Relaxed crystal structures

TmRe2 (P63/mmc), relaxed in r2SCAN:
{"group": "P6_3/mmc", "cell": {"a": 5.358, "c": 8.736}, "sites": [["Tm", "4f", "1/3", "2/3", 0.0622], ["Re", "2a", 0, 0, 0], ["Re", "6h", 0.8288, 0.6576, 0.25]]}

TmTc2 (P63/mmc), relaxed in r2SCAN:
{"group": "P6_3/mmc", "cell": {"a": 5.308, "c": 8.77}, "sites": [["Tm", "4f", "1/3", "2/3", 0.0625], ["Tc", "2a", 0, 0, 0], ["Tc", "6h", 0.8285, 0.657, 0.25]]}

TmRu2 (P63/mmc), no spin, relaxed in r2SCAN:
{"group": "P6_3/mmc", "cell": {"a": 5.184, "c": 8.838}, "sites": [["Tm", "4f", "1/3", "2/3", 0.0676], ["Ru", "2a", 0, 0, 0], ["Ru", "6h", 0.8286, 0.6572, 0.25]]}

ScTc2 (P63/mmc), relaxed in r2SCAN:
{"group": "P6_3/mmc", "cell": {"a": 5.21, "c": 8.563}, "sites": [["Sc", "4f", "1/3", "2/3", 0.0623], ["Tc", "2a", 0, 0, 0], ["Tc", "6h", 0.8278, 0.6556, 0.25]]}

YbTc2 (P63/mmc), relaxed in PBEsol:
{"group": "P6_3/mmc", "cell": {"a": 5.287, "c": 8.598}, "sites": [["Yb", "4f", "1/3", "2/3", 0.0628], ["Tc", "2a", 0, 0, 0], ["Tc", "6h", 0.8286, 0.6572, 0.25]]}

ScRe2 (P63/mmc), relaxed in r2SCAN:
{"group": "P6_3/mmc", "cell": {"a": 5.262, "c": 8.567}, "sites": [["Sc", "4f", "1/3", "2/3", 0.0624], ["Re", "2a", 0, 0, 0], ["Re", "6h", 0.8283, 0.6566, 0.25]]}

ScMn2 (Cmcm), relaxed in r2SCAN:
{"group": "Cmcm", "cell": {"a": 5.353, "b": 9.073, "c": 8.551}, "sites": [["Sc", "8f", 0, 0.3319, 0.0692], ["Mn", "4a", 0, 0, 0], ["Mn", "4c", 0, 0.8256, 0.25], ["Mn", "8g", 0.2432, 0.0937, 0.25]]}

ScMn2 (P63/mmc), no spin, relaxed in r2SCAN:
{"group": "P6_3/mmc", "cell": {"a": 4.864, "c": 7.984}, "sites": [["Sc", "4f", "1/3", "2/3", 0.0623], ["Mn", "2a", 0, 0, 0], ["Mn", "6h", 0.8292, 0.6584, 0.25]]}

ScTc2 (P63/mmc), relaxed in r2SCAN:
{"group": "P6_3/mmc", "cell": {"a": 5.226, "c": 17.052}, "sites": [["Sc", "4e", 0, 0, 0.0928], ["Sc", "4f", "1/3", "2/3", 0.8438], ["Tc", "4f", "1/3", "2/3", 0.1287], ["Tc", "6g", 0.5, 0, 0], ["Tc", "6h", 0.16, 0.32, 0.25]]}

ScTc2 (I4/mmm), relaxed in r2SCAN:
{"group": "I4/mmm", "cell": {"a": 3.1, "c": 10}, "sites": [["Sc", "2a", 0, 0, 0], ["Tc", "4e", 0, 0, 0.321]]}
